Relaxed structures from a DFT study of an adatom of Ge on free-standing monolayer GeSe (puckered)

They can include metastable forms and reference structures, such as a clean host or a free molecule. Learned potentials proposed many of the starting structures, and made any amorphous part.

A slab (Ge51Se50, charge +2), relaxed in r2SCAN+rVV10:
101
Lattice="18.8253 0 0 0 23.1651 0 0 0 19" pbc="T T F"
Ge 0.01 23.122 7.516
Ge 15.051 23.123 7.516
Se 16.943 21.399 7.596
Ge 3.802 0.039 7.702
Ge 7.53 -0.002 7.719
Ge 11.259 0.039 7.701
Se 16.943 3.023 7.695
Ge 0.064 4.717 7.736
Ge 14.997 4.717 7.735
Ge 0.009 18.392 7.686
Ge 15.054 18.393 7.685
Ge 3.773 4.602 7.811
Ge 7.531 4.645 7.813
Ge 11.288 4.601 7.808
Ge 0.008 13.778 7.827
Ge 15.054 13.778 7.826
Ge 3.756 18.481 7.752
Ge 7.53 18.501 7.772
Ge 11.305 18.483 7.75
Se 1.887 21.456 7.777
Se 13.174 21.457 7.778
Se 1.858 2.862 7.921
Se 5.658 2.889 7.886
Se 9.403 2.889 7.885
Se 13.203 2.862 7.922
Ge 0.02 9.234 7.857
Ge 3.794 9.214 7.881
Ge 7.53 9.153 7.891
Ge 11.266 9.215 7.878
Ge 15.042 9.234 7.856
Ge 3.783 13.808 7.854
Ge 7.53 13.838 7.866
Ge 11.279 13.808 7.852
Se 16.944 16.704 7.919
Se 5.637 21.442 7.869
Se 9.424 21.442 7.868
Se 5.638 7.428 8.022
Se 9.422 7.429 8.02
Se 1.907 7.495 7.991
Se 13.154 7.496 7.988
Se 16.944 7.503 7.953
Se 1.903 12.076 8.017
Se 13.159 12.076 8.015
Se 16.943 12.06 8.004
Se 1.881 16.731 7.958
Se 13.181 16.734 7.957
Se 5.638 16.784 7.974
Se 9.424 16.784 7.972
Se 5.667 12.1 8.056
Se 9.394 12.101 8.055
Ge 16.944 20.674 9.925
Se 15.168 0.613 10.009
Se 18.718 0.611 10.009
Ge 16.943 2.551 10.107
Se 3.765 0.598 10.188
Se 7.531 0.557 10.19
Se 11.296 0.598 10.187
Se 15.073 5.17 10.218
Se 18.813 5.17 10.219
Se 3.717 19.183 10.197
Se 7.531 19.153 10.22
Se 11.344 19.183 10.195
Se 15.068 19.167 10.163
Se 18.82 19.166 10.164
Ge 5.688 2.31 10.344
Ge 9.374 2.311 10.343
Se 3.736 5.081 10.298
Se 7.531 5.117 10.307
Se 11.325 5.083 10.295
Se 0.007 9.765 10.327
Se 3.777 9.771 10.346
Se 11.284 9.771 10.344
Se 15.054 9.765 10.325
Se 15.064 14.41 10.283
Se 18.822 14.41 10.284
Se 3.766 14.456 10.308
Se 7.531 14.501 10.315
Se 11.296 14.456 10.306
Ge 1.901 20.943 10.25
Ge 5.649 20.881 10.34
Ge 9.412 20.881 10.338
Ge 13.159 20.943 10.25
Ge 1.999 2.388 10.366
Ge 13.061 2.389 10.368
Ge 1.892 6.879 10.435
Ge 13.17 6.879 10.432
Ge 16.943 6.926 10.4
Se 7.531 9.736 10.353
Ge 1.871 16.141 10.434
Ge 13.19 16.142 10.433
Ge 16.943 16.122 10.406
Ge 5.638 16.211 10.445
Ge 9.424 16.211 10.444
Ge 5.639 6.833 10.47
Ge 9.422 6.834 10.469
Ge 1.891 11.5 10.483
Ge 5.666 11.489 10.515
Ge 9.397 11.489 10.514
Ge 13.169 11.5 10.481
Ge 16.943 11.492 10.473
Ge 16.942 22.683 11.484

A slab (Ge51Se50, charge +2), relaxed in r2SCAN+rVV10:
101
Lattice="18.8253 0 0 0 23.1651 0 0 0 19" pbc="T T F"
Ge -0.001 23.145 7.44
Ge -0.001 18.169 7.504
Se 1.849 21.463 7.729
Se 16.974 21.463 7.728
Ge 3.816 0.068 7.766
Ge 15.007 0.068 7.766
Ge -0.001 4.701 7.849
Ge 7.554 23.158 7.828
Ge 11.268 23.158 7.828
Se 1.888 2.938 7.937
Se 16.935 2.938 7.937
Ge 3.817 4.643 7.852
Ge 7.542 4.586 7.895
Ge 11.282 4.585 7.895
Ge 15.006 4.642 7.852
Ge -0.001 9.207 7.913
Ge 3.798 9.205 7.938
Ge 15.025 9.205 7.937
Ge -0.001 13.747 7.88
Ge 3.803 13.767 7.909
Ge 15.02 13.767 7.908
Se 1.944 16.608 7.93
Se 16.879 16.607 7.929
Ge 3.724 18.461 7.854
Ge 15.099 18.46 7.852
Ge 7.516 18.567 7.939
Ge 11.307 18.567 7.938
Se 5.623 21.449 7.932
Se 13.2 21.449 7.93
Se 5.649 2.846 7.987
Se 9.412 2.839 7.995
Se 13.174 2.846 7.987
Se 1.9 7.482 8.044
Se 16.923 7.482 8.044
Ge 7.554 9.178 7.963
Ge 11.269 9.179 7.963
Ge 7.535 13.852 7.976
Ge 11.288 13.852 7.975
Se 9.411 21.402 7.993
Se 9.412 7.425 8.1
Se 5.667 7.457 8.087
Se 13.156 7.458 8.087
Se 1.904 12.054 8.062
Se 5.699 12.078 8.127
Se 13.124 12.079 8.127
Se 16.919 12.054 8.062
Se 5.616 16.837 8.134
Se 13.206 16.836 8.132
Se 9.411 16.858 8.126
Se 9.411 12.148 8.174
Se -0.001 0.694 9.92
Se -0.001 18.877 9.951
Ge 1.665 20.694 10.032
Ge 17.158 20.693 10.031
Se 3.715 0.545 10.235
Se 15.108 0.544 10.235
Se 7.52 0.528 10.305
Se 11.303 0.528 10.304
Se 3.757 5.122 10.332
Se 15.066 5.122 10.332
Se -0.001 5.169 10.317
Se -0.001 14.373 10.337
Se 15.204 19.29 10.348
Ge 5.654 2.268 10.442
Ge 13.169 2.268 10.442
Ge 1.98 2.401 10.367
Ge 16.843 2.4 10.367
Se 7.523 5.088 10.374
Se 11.3 5.088 10.373
Se 7.546 9.747 10.432
Se 11.277 9.747 10.432
Se -0.001 9.753 10.379
Se 3.778 9.76 10.405
Se 15.045 9.761 10.405
Se 3.772 14.394 10.371
Se 15.051 14.395 10.37
Se 7.523 14.518 10.432
Se 11.3 14.518 10.432
Ge 1.882 16.082 10.438
Ge 16.941 16.082 10.437
Se 7.467 19.218 10.381
Se 11.356 19.218 10.38
Se 3.619 19.291 10.35
Ge 5.634 21.005 10.413
Ge 13.188 21.005 10.411
Ge 9.412 2.268 10.451
Ge 5.663 6.842 10.536
Ge 13.161 6.842 10.536
Ge 1.893 6.892 10.496
Ge 16.93 6.892 10.495
Ge 1.887 11.481 10.533
Ge 16.936 11.481 10.533
Ge 9.412 20.918 10.477
Ge 9.412 6.819 10.552
Ge 5.668 11.478 10.587
Ge 9.412 11.481 10.627
Ge 13.155 11.478 10.587
Ge 5.605 16.172 10.589
Ge 13.218 16.173 10.588
Ge 9.411 16.252 10.584
Ge 18.823 22.028 11.56

A slab (Ge51Se50), relaxed in r2SCAN+rVV10:
101
Lattice="18.8253 0 0 0 23.1651 0 0 0 19" pbc="T T F"
Ge 0.026 23.113 7.422
Ge 15.042 0.034 7.632
Ge 11.213 4.591 7.625
Ge 14.953 4.711 7.595
Ge 18.818 4.689 7.649
Ge 0.015 9.24 7.623
Ge 15.041 9.231 7.606
Ge 3.774 9.257 7.64
Ge 7.514 9.259 7.637
Ge 11.255 9.265 7.621
Ge 11.334 13.81 7.599
Ge 15.077 13.806 7.607
Ge 7.582 13.888 7.648
Ge 7.582 18.433 7.645
Ge 11.218 -0.001 7.662
Se 16.872 3.017 7.738
Ge 3.777 4.613 7.679
Ge 7.484 4.581 7.666
Se 13.14 7.516 7.72
Se 16.947 7.507 7.73
Se 9.462 12.088 7.719
Se 13.209 12.073 7.728
Se 16.955 12.087 7.748
Ge 3.796 13.917 7.686
Ge 18.821 13.86 7.661
Se 5.744 16.643 7.69
Ge 0.074 18.436 7.716
Ge 11.345 18.524 7.681
Ge 15.102 18.538 7.704
Se 16.99 21.439 7.706
Se 9.349 2.844 7.811
Se 1.863 2.913 7.833
Se 13.13 2.897 7.76
Se 1.899 7.513 7.777
Se 5.636 7.516 7.791
Se 9.379 7.521 7.756
Se 1.9 12.169 7.776
Se 5.667 12.175 7.765
Se 1.89 16.671 7.776
Se 9.51 16.763 7.786
Se 13.244 16.82 7.843
Se 16.952 16.79 7.842
Ge 3.834 18.403 7.756
Se 9.368 21.4 7.833
Se 13.172 21.478 7.772
Ge 3.712 23.08 7.817
Ge 7.411 23.057 7.756
Se 5.613 2.851 7.859
Se 5.547 21.325 7.992
Se 1.759 21.462 8.115
Se 18.676 0.816 9.837
Ge 17.154 20.716 10.049
Se 11.259 0.572 10.117
Se 15.046 0.624 10.072
Se 3.748 5.208 10.129
Se 7.511 5.213 10.111
Se 11.258 5.21 10.068
Se 18.801 5.243 10.098
Se 15.011 5.254 10.054
Se 0.012 9.813 10.079
Se 11.291 9.81 10.077
Se 15.06 9.774 10.067
Se 3.777 9.857 10.087
Se 7.534 9.855 10.086
Se 7.608 14.41 10.081
Se 11.362 14.397 10.062
Se 15.069 14.375 10.07
Se 18.806 14.398 10.122
Se 3.801 14.475 10.143
Se 7.599 18.978 10.119
Se 11.358 19.141 10.132
Se 7.488 0.544 10.193
Se 3.712 0.615 10.241
Ge 13.119 2.321 10.218
Ge 16.771 2.507 10.187
Ge 5.643 6.945 10.246
Ge 9.391 6.947 10.212
Ge 1.876 6.961 10.235
Ge 13.116 6.972 10.176
Ge 16.907 6.977 10.19
Ge 13.186 11.514 10.193
Ge 16.937 11.517 10.204
Ge 1.885 11.567 10.222
Ge 5.665 11.597 10.216
Ge 9.425 11.581 10.184
Ge 1.89 16.148 10.24
Ge 9.465 16.112 10.239
Ge 5.659 16.284 10.186
Se 3.886 18.663 10.199
Se 0.008 18.937 10.223
Se 15.113 19.262 10.168
Ge 13.161 20.949 10.24
Ge 5.645 2.31 10.328
Ge 9.359 2.284 10.275
Ge 1.911 2.414 10.283
Ge 13.218 16.112 10.272
Ge 16.931 16.104 10.285
Ge 9.393 20.779 10.282
Ge 5.564 20.51 10.416
Ge 1.611 20.937 10.602
Ge 18.371 22.252 11.578

A slab (Ge51Se50), relaxed in r2SCAN+rVV10:
101
Lattice="18.8253 0 0 0 23.1651 0 0 0 19" pbc="T T F"
Se 16.91 3.042 7.216
Ge 14.982 22.943 7.283
Ge 18.632 0.026 7.39
Ge 15.006 4.721 7.435
Se 13.174 2.923 7.533
Ge 0.132 4.493 7.505
Ge 11.249 4.618 7.539
Se 16.928 21.293 7.479
Ge 11.263 23.056 7.495
Ge 11.267 18.431 7.644
Ge 15.064 18.459 7.628
Se 13.105 21.268 7.61
Se 9.377 2.877 7.711
Ge 7.463 4.582 7.678
Ge 0.012 9.216 7.748
Ge 15.096 9.219 7.697
Ge 7.535 9.27 7.708
Ge 11.285 9.27 7.69
Ge 11.295 13.874 7.73
Ge 15.07 13.856 7.709
Ge 0.035 18.479 7.68
Ge 7.504 18.494 7.728
Ge 7.492 23.081 7.657
Ge 3.669 4.44 7.772
Se 5.645 7.539 7.806
Se 9.41 7.528 7.8
Se 13.17 7.54 7.779
Ge 3.74 9.237 7.777
Se 13.182 12.131 7.847
Ge 0.012 13.862 7.767
Ge 3.762 13.855 7.794
Ge 7.489 13.864 7.773
Se 9.37 16.718 7.842
Se 13.18 16.731 7.809
Se 16.965 16.759 7.822
Ge 3.712 18.545 7.785
Se 9.381 21.351 7.757
Ge 3.711 0.063 7.888
Se 5.619 2.818 7.938
Se 1.874 7.477 7.907
Se 16.98 7.468 7.875
Se 1.887 12.13 7.928
Se 5.626 12.104 7.937
Se 16.956 12.133 7.877
Se 9.393 12.161 7.875
Se 1.897 16.743 7.91
Se 5.588 16.818 7.924
Se 5.581 21.4 7.867
Se 1.812 2.681 8.129
Se 1.721 21.646 8.077
Ge 17.416 1.56 9.19
Se 15.17 0.512 9.687
Se 11.401 0.569 9.923
Se 15.051 5.074 9.941
Ge 13.317 2.289 9.962
Se 18.748 4.98 10.011
Se 11.319 5.125 10.015
Ge 16.948 20.922 9.992
Se 7.64 0.507 10.111
Se 7.552 5.199 10.121
Se 11.314 19.075 10.082
Se 18.767 19.122 10.112
Se 15.083 19.156 10.055
Ge 13.171 20.836 10.103
Ge 9.503 2.263 10.156
Se 3.814 5.254 10.188
Ge 13.2 6.832 10.206
Ge 9.462 6.883 10.239
Se 3.747 9.761 10.246
Se 7.548 9.792 10.184
Se 11.299 9.814 10.154
Se 15.061 9.787 10.152
Se 18.811 9.804 10.198
Se 3.757 14.458 10.246
Se 7.504 14.472 10.221
Se 11.3 14.459 10.181
Se 15.06 14.458 10.156
Se 18.809 14.458 10.217
Se 7.546 19.092 10.167
Se 3.695 19.188 10.234
Ge 9.436 20.808 10.229
Ge 1.875 6.843 10.333
Ge 16.898 6.767 10.291
Ge 5.705 6.976 10.254
Ge 9.419 11.542 10.323
Ge 13.189 11.531 10.296
Ge 16.927 11.531 10.326
Ge 9.406 16.192 10.304
Ge 13.183 16.192 10.275
Ge 16.931 16.199 10.291
Ge 5.645 20.849 10.32
Se 3.908 0.459 10.37
Ge 5.767 2.195 10.399
Ge 1.871 11.517 10.376
Ge 5.648 11.496 10.381
Ge 1.868 16.187 10.363
Ge 5.624 16.205 10.376
Ge 1.766 20.885 10.469
Ge 2.295 2.442 10.713
Ge 17.569 2.896 11.321
Se 0.489 1.25 11.784

A slab (Ge51Se50), relaxed in r2SCAN+rVV10:
101
Lattice="18.8253 0 0 0 23.1651 0 0 0 19" pbc="T T F"
Ge 18.794 4.579 7.421
Ge 3.772 4.665 7.634
Ge 3.866 9.352 7.618
Ge 3.776 13.859 7.633
Ge 7.561 13.895 7.649
Ge 18.802 13.871 7.648
Ge 3.738 18.432 7.62
Ge 7.48 18.437 7.611
Ge 11.233 23.062 7.649
Ge 3.712 0.001 7.704
Se 1.826 2.903 7.705
Ge 7.598 4.632 7.671
Se 1.946 7.658 7.748
Ge 7.604 9.226 7.651
Ge 11.331 9.216 7.691
Ge 15.037 9.25 7.7
Ge 18.822 9.329 7.668
Ge 11.3 13.891 7.665
Ge 15.04 13.889 7.667
Se 5.606 16.7 7.749
Se 9.352 16.714 7.736
Ge 11.232 18.513 7.658
Ge 15.019 18.543 7.696
Ge 18.821 18.484 7.67
Se 13.072 21.275 7.695
Ge 18.741 23.062 7.712
Ge 7.47 23.153 7.683
Se 5.645 2.945 7.775
Se 9.449 2.869 7.839
Ge 11.408 4.523 7.766
Ge 15.102 4.545 7.819
Se 5.685 7.533 7.778
Se 9.467 7.478 7.832
Se 16.952 7.551 7.848
Se 1.869 12.136 7.758
Se 5.677 12.145 7.75
Se 13.178 12.149 7.819
Se 16.916 12.146 7.803
Se 9.436 12.152 7.787
Se 1.862 16.713 7.766
Se 13.147 16.801 7.779
Se 16.915 16.794 7.791
Se 16.925 21.298 7.778
Se 1.863 21.417 7.842
Se 5.571 21.449 7.846
Se 9.306 21.391 7.791
Ge 14.985 23.033 7.766
Se 13.202 7.487 7.878
Se 13.27 2.788 7.997
Se 17.057 2.93 8.109
Se 0.139 5.446 9.839
Ge 1.662 2.183 10.049
Se 11.217 0.443 10.122
Se 7.456 0.607 10.133
Se 7.556 5.199 10.128
Se 3.767 5.251 10.076
Se 7.559 9.836 10.097
Se 11.305 9.842 10.138
Se 0.013 9.871 10.119
Se 3.805 9.882 10.081
Se 3.756 14.406 10.093
Se 7.524 14.445 10.105
Se 18.804 14.446 10.103
Se 11.281 14.49 10.112
Se 15.039 14.491 10.113
Se 0.01 19.032 10.129
Se 3.745 19.011 10.081
Se 7.453 19.031 10.072
Se 11.207 19.042 10.089
Se 14.93 0.12 10.211
Se 18.806 0.405 10.219
Se 3.698 0.729 10.167
Ge 5.653 2.416 10.241
Se 11.331 5.17 10.205
Se 15.106 5.242 10.245
Ge 5.695 6.947 10.232
Ge 2.043 7.135 10.194
Se 15.067 9.839 10.152
Ge 1.908 11.605 10.217
Ge 5.701 11.599 10.207
Ge 9.426 11.575 10.242
Ge 1.879 16.15 10.225
Ge 5.629 16.147 10.216
Ge 9.391 16.218 10.205
Ge 13.151 16.233 10.233
Ge 16.93 16.202 10.24
Se 15.015 19.108 10.15
Ge 9.352 20.746 10.245
Ge 16.926 20.782 10.243
Ge 13.156 20.917 10.192
Ge 9.423 2.244 10.286
Ge 9.458 6.909 10.292
Ge 13.173 6.936 10.344
Ge 16.907 7.041 10.294
Ge 13.173 11.575 10.273
Ge 16.94 11.591 10.26
Ge 1.883 20.739 10.287
Ge 5.597 20.747 10.276
Ge 13.254 1.971 10.422
Ge 17.202 2.403 10.595
Ge 0.441 3.717 11.579

A slab (Ge51Se50, net moment 2 μB), relaxed in r2SCAN+rVV10:
101
Lattice="18.8253 0 0 0 23.1651 0 0 0 19" pbc="T T F"
Ge -0.001 4.569 7.384
Ge 7.547 9.21 7.631
Ge 11.277 9.21 7.631
Ge 0 9.322 7.614
Ge 3.829 9.293 7.608
Ge 14.996 9.294 7.609
Ge 0 13.876 7.594
Ge 3.782 13.877 7.598
Ge 7.544 13.885 7.606
Ge 11.28 13.885 7.606
Ge 15.043 13.877 7.599
Ge 0 18.496 7.622
Ge 3.773 18.493 7.604
Ge 7.534 18.487 7.591
Ge 11.292 18.486 7.591
Ge 15.053 18.492 7.605
Ge 7.531 23.114 7.622
Ge 11.295 23.114 7.623
Ge 3.756 4.604 7.666
Ge 7.504 4.569 7.679
Ge 11.321 4.57 7.679
Ge 15.069 4.604 7.666
Se 1.911 7.6 7.747
Se 16.914 7.6 7.747
Se 1.89 12.147 7.729
Se 5.663 12.148 7.737
Se 9.412 12.143 7.744
Se 13.162 12.148 7.738
Se 16.935 12.147 7.729
Se 9.413 16.742 7.702
Se 1.887 16.762 7.727
Se 5.649 16.757 7.718
Se 13.176 16.755 7.718
Se 16.939 16.762 7.727
Se 5.659 21.371 7.717
Se 9.413 21.393 7.742
Se 13.167 21.37 7.718
Ge -0.001 23.066 7.667
Ge 3.771 23.109 7.709
Ge 15.054 23.108 7.709
Se 1.82 2.918 7.823
Se 5.602 2.854 7.842
Se 9.413 2.863 7.8
Se 13.223 2.855 7.843
Se 17.004 2.918 7.823
Se 5.653 7.502 7.792
Se 9.413 7.47 7.796
Se 13.172 7.503 7.792
Se 1.886 21.355 7.756
Se 16.938 21.354 7.756
Se 0 5.443 9.814
Se 0 14.454 10.048
Se 7.53 19.056 10.041
Se 11.295 19.055 10.041
Se 7.537 0.512 10.088
Se 11.289 0.513 10.089
Se 3.736 5.228 10.112
Se 7.523 5.175 10.128
Se 11.302 5.175 10.128
Se 15.089 5.229 10.112
Se 7.537 9.836 10.076
Se 11.288 9.836 10.076
Se 0 9.873 10.065
Se 3.779 9.861 10.064
Se 15.046 9.862 10.065
Se 3.771 14.455 10.05
Se 7.536 14.468 10.058
Se 11.289 14.467 10.059
Se 15.054 14.454 10.052
Se 0 19.043 10.081
Se 3.78 19.065 10.062
Se 15.045 19.063 10.062
Se -0.001 0.406 10.153
Se 3.808 0.393 10.175
Se 15.017 0.393 10.176
Ge 9.413 2.239 10.246
Ge 1.987 7.077 10.196
Ge 16.838 7.078 10.196
Ge 1.896 11.599 10.186
Ge 5.675 11.584 10.194
Ge 9.412 11.569 10.2
Ge 13.149 11.585 10.194
Ge 16.93 11.599 10.187
Ge 1.887 16.184 10.179
Ge 5.653 16.192 10.176
Ge 9.412 16.21 10.166
Ge 13.173 16.191 10.177
Ge 16.938 16.183 10.18
Ge 1.889 20.775 10.21
Ge 5.645 20.822 10.179
Ge 9.413 20.767 10.196
Ge 13.18 20.82 10.179
Ge 16.936 20.774 10.21
Ge 5.611 2.175 10.293
Ge 13.214 2.176 10.293
Ge 1.744 2.253 10.261
Ge 17.079 2.252 10.261
Ge 5.665 6.924 10.252
Ge 9.413 6.899 10.257
Ge 13.159 6.925 10.252
Ge 0 3.78 11.616

A slab (Ge51Se50, charge +1, net moment 1 μB), relaxed in r2SCAN+rVV10:
101
Lattice="18.8253 0 0 0 23.1651 0 0 0 19" pbc="T T F"
Ge 0.024 23.103 7.42
Ge 0.042 18.319 7.601
Ge 15.026 0.045 7.661
Ge 3.788 4.621 7.746
Ge 11.248 4.594 7.731
Ge 0.001 4.69 7.726
Ge 14.977 4.681 7.694
Ge 15.1 18.484 7.745
Se 16.979 21.437 7.678
Ge 3.763 23.135 7.738
Ge 7.489 23.107 7.738
Ge 11.245 23.155 7.702
Se 13.152 2.875 7.84
Se 16.9 2.981 7.796
Ge 7.512 4.589 7.755
Ge 0.005 9.23 7.766
Ge 3.784 9.233 7.784
Ge 7.529 9.217 7.794
Ge 11.259 9.229 7.788
Ge 15.034 9.229 7.769
Ge -0.001 13.805 7.762
Ge 3.794 13.835 7.78
Ge 11.309 13.838 7.788
Ge 15.05 13.793 7.758
Ge 7.555 13.868 7.802
Se 1.92 16.645 7.834
Ge 3.783 18.44 7.764
Ge 7.55 18.488 7.752
Ge 11.329 18.533 7.772
Se 13.189 21.456 7.814
Se 9.383 2.849 7.869
Se 1.871 2.911 7.87
Se 5.631 2.855 7.888
Se 1.897 7.504 7.903
Se 5.648 7.486 7.929
Se 9.396 7.478 7.919
Se 13.146 7.502 7.894
Se 16.933 7.502 7.88
Se 1.899 12.106 7.914
Se 5.684 12.126 7.945
Se 13.164 12.083 7.93
Se 16.936 12.076 7.907
Se 5.68 16.732 7.878
Se 16.925 16.699 7.87
Se 9.463 16.797 7.925
Se 1.821 21.428 7.881
Se 5.6 21.38 7.905
Se 9.394 21.396 7.866
Se 9.429 12.129 7.955
Se 13.223 16.812 7.961
Se 18.739 0.742 9.868
Ge 17.127 20.705 10.001
Se 15.078 0.582 10.116
Se 0.021 18.938 10.074
Se 7.508 0.532 10.196
Se 11.281 0.544 10.167
Se 3.723 0.559 10.194
Ge 16.807 2.456 10.234
Se 7.517 5.144 10.222
Se 11.28 5.145 10.196
Se 3.75 5.155 10.213
Se 15.035 5.185 10.167
Se 18.81 5.197 10.186
Se 0.004 9.785 10.228
Se 3.776 9.807 10.243
Se 15.052 9.773 10.235
Se 3.786 14.44 10.235
Se 15.063 14.396 10.219
Se 18.822 14.399 10.219
Se 11.326 14.467 10.246
Se 3.763 18.992 10.226
Se 7.538 19.085 10.209
Se 11.355 19.176 10.217
Se 15.151 19.257 10.222
Ge 5.651 2.275 10.345
Ge 9.384 2.269 10.326
Ge 13.142 2.288 10.293
Ge 1.954 2.379 10.309
Ge 13.136 6.903 10.343
Ge 16.917 6.926 10.331
Se 7.537 9.795 10.256
Se 11.282 9.782 10.254
Se 7.561 14.486 10.25
Ge 1.889 16.132 10.316
Ge 16.942 16.106 10.349
Ge 1.743 20.797 10.317
Ge 9.4 20.845 10.334
Ge 13.176 20.971 10.287
Ge 1.882 6.916 10.354
Ge 5.65 6.883 10.379
Ge 9.4 6.875 10.369
Ge 1.886 11.524 10.374
Ge 5.664 11.532 10.401
Ge 9.415 11.523 10.412
Ge 13.17 11.502 10.391
Ge 16.937 11.503 10.371
Ge 5.651 16.211 10.351
Ge 9.444 16.205 10.386
Ge 13.219 16.153 10.411
Ge 5.604 20.749 10.366
Ge 18.473 22.153 11.58

A slab (Ge51Se50, charge +2), relaxed in HSE06:
101
Lattice="18.9911 0 0 0 23.0254 0 0 0 19" pbc="T T F"
Ge 0.007 23.017 7.523
Ge 15.185 23.013 7.519
Se 17.092 21.289 7.6
Ge 7.596 0.037 7.721
Ge 3.835 0.08 7.704
Ge 11.358 0.079 7.703
Se 17.092 3.03 7.654
Ge 0.061 4.724 7.708
Ge 15.131 4.726 7.708
Ge 0.003 18.299 7.679
Ge 15.188 18.301 7.681
Ge 3.81 4.605 7.785
Ge 7.596 4.645 7.795
Ge 11.381 4.607 7.784
Ge 0.02 9.203 7.825
Ge 15.171 9.203 7.824
Ge 0.008 13.712 7.808
Ge 3.816 13.745 7.841
Ge 11.375 13.745 7.84
Ge 15.184 13.711 7.807
Ge 3.788 18.399 7.753
Ge 7.596 18.419 7.778
Ge 11.404 18.398 7.753
Se 1.903 21.355 7.764
Se 13.289 21.352 7.764
Se 1.876 2.866 7.877
Se 5.707 2.887 7.852
Se 9.484 2.887 7.852
Se 13.315 2.868 7.876
Se 1.924 7.458 7.938
Se 13.267 7.458 7.936
Se 17.091 7.469 7.898
Ge 7.595 9.12 7.868
Ge 3.828 9.18 7.854
Ge 11.363 9.181 7.853
Ge 7.595 13.776 7.857
Se 1.896 16.645 7.948
Se 13.296 16.644 7.948
Se 17.091 16.606 7.903
Se 5.685 21.341 7.855
Se 9.507 21.34 7.855
Se 5.689 7.39 7.976
Se 9.502 7.391 7.976
Se 1.921 12.006 7.976
Se 5.716 12.033 8.023
Se 9.474 12.034 8.023
Se 13.27 12.006 7.975
Se 17.091 11.989 7.958
Se 5.686 16.7 7.962
Se 9.505 16.699 7.963
Ge 17.092 20.573 9.922
Se 15.303 0.641 10.005
Se 18.879 0.64 10.01
Ge 17.092 2.584 10.072
Se 3.794 0.629 10.188
Se 7.596 0.581 10.192
Se 11.398 0.628 10.187
Se 15.207 5.159 10.192
Se 18.975 5.159 10.192
Se 3.747 19.091 10.195
Se 7.596 19.062 10.223
Se 11.445 19.091 10.195
Se 15.207 19.072 10.156
Se 18.976 19.072 10.153
Ge 1.918 20.852 10.233
Ge 13.275 20.852 10.234
Ge 5.738 2.34 10.314
Ge 9.455 2.34 10.314
Ge 2.031 2.445 10.328
Ge 13.161 2.444 10.326
Se 3.767 5.067 10.275
Se 7.596 5.1 10.29
Se 11.424 5.068 10.273
Ge 17.091 6.923 10.349
Se 0.006 9.708 10.297
Se 3.808 9.712 10.322
Se 7.595 9.678 10.333
Se 11.383 9.712 10.321
Se 15.185 9.708 10.296
Se 15.196 14.315 10.268
Se 18.987 14.315 10.27
Se 3.797 14.37 10.297
Se 7.595 14.417 10.308
Se 11.393 14.368 10.297
Ge 5.697 20.793 10.323
Ge 9.495 20.793 10.324
Ge 5.692 6.822 10.428
Ge 9.5 6.823 10.428
Ge 1.905 6.87 10.385
Ge 13.286 6.871 10.383
Ge 1.907 11.445 10.442
Ge 13.284 11.445 10.441
Ge 17.091 11.438 10.428
Ge 13.306 16.05 10.42
Ge 17.091 16.028 10.388
Ge 1.885 16.051 10.421
Ge 5.686 16.128 10.43
Ge 9.505 16.127 10.43
Ge 5.712 11.432 10.482
Ge 9.479 11.431 10.481
Ge 17.088 22.595 11.481

A slab (Ge51Se50, charge +2), relaxed in HSE06:
101
Lattice="18.9911 0 0 0 23.0254 0 0 0 19" pbc="T T F"
Ge 0.001 0.033 7.446
Ge -0.001 18.058 7.449
Se 1.866 21.378 7.717
Se 17.127 21.379 7.719
Ge 7.622 0.043 7.815
Ge 11.371 0.044 7.817
Ge 3.852 0.129 7.759
Ge 15.141 0.128 7.762
Ge 0.001 4.718 7.815
Ge 3.853 4.655 7.819
Ge 15.138 4.656 7.818
Ge -0.001 13.679 7.831
Ge 3.752 18.384 7.83
Ge 15.236 18.382 7.832
Se 5.702 2.852 7.937
Se 13.29 2.852 7.937
Se 1.907 2.952 7.889
Se 17.085 2.953 7.888
Ge 7.614 4.59 7.861
Ge 11.377 4.589 7.86
Ge 7.619 9.148 7.915
Ge 11.37 9.149 7.915
Ge 0 9.176 7.862
Ge 3.834 9.173 7.887
Ge 15.157 9.173 7.887
Ge 3.837 13.706 7.861
Ge 15.152 13.705 7.86
Ge 7.604 13.792 7.93
Ge 11.384 13.791 7.929
Se 1.964 16.511 7.887
Se 17.025 16.51 7.887
Ge 7.581 18.513 7.929
Ge 11.41 18.511 7.928
Se 5.669 21.363 7.9
Se 13.323 21.364 7.901
Se 9.496 2.836 7.953
Se 1.919 7.447 7.977
Se 5.72 7.42 8.02
Se 9.495 7.394 8.033
Se 13.271 7.421 8.02
Se 17.072 7.447 7.976
Se 1.924 11.984 7.992
Se 17.067 11.983 7.992
Se 9.497 21.308 7.956
Se 5.753 12.015 8.063
Se 13.236 12.014 8.062
Se 9.494 12.081 8.112
Se 5.666 16.77 8.102
Se 9.495 16.803 8.097
Se 13.324 16.766 8.102
Se 0.002 0.73 9.921
Se 0 18.774 9.896
Ge 1.669 20.588 10.002
Ge 17.324 20.589 10.003
Se 3.758 0.6 10.225
Se 15.236 0.602 10.226
Se 7.585 0.552 10.293
Se 11.408 0.553 10.295
Ge 2.008 2.459 10.326
Ge 16.986 2.462 10.324
Se 3.794 5.114 10.301
Se 7.594 5.081 10.339
Se 11.398 5.081 10.338
Se 15.198 5.113 10.3
Se 0 5.167 10.286
Se 0 9.702 10.33
Se -0.001 14.273 10.292
Se 3.805 14.311 10.327
Se 15.184 14.308 10.326
Se 3.633 19.205 10.321
Se 15.36 19.203 10.321
Ge 5.714 2.315 10.399
Ge 9.495 2.294 10.415
Ge 13.279 2.316 10.4
Ge 1.913 6.892 10.434
Ge 17.078 6.892 10.433
Se 3.814 9.708 10.356
Se 7.612 9.695 10.387
Se 11.378 9.695 10.386
Se 15.177 9.708 10.356
Se 7.592 14.44 10.388
Se 11.396 14.438 10.388
Ge 1.894 15.992 10.391
Ge 17.095 15.989 10.391
Se 7.529 19.153 10.368
Se 11.462 19.152 10.367
Ge 5.677 20.935 10.378
Ge 9.496 20.853 10.441
Ge 13.314 20.932 10.379
Ge 5.718 6.839 10.474
Ge 9.496 6.818 10.489
Ge 13.274 6.838 10.473
Ge 1.906 11.432 10.465
Ge 5.718 11.43 10.524
Ge 13.272 11.429 10.523
Ge 17.084 11.431 10.464
Ge 9.495 16.178 10.546
Ge 9.495 11.43 10.566
Ge 5.658 16.09 10.551
Ge 13.331 16.087 10.551
Ge 0.001 21.912 11.554
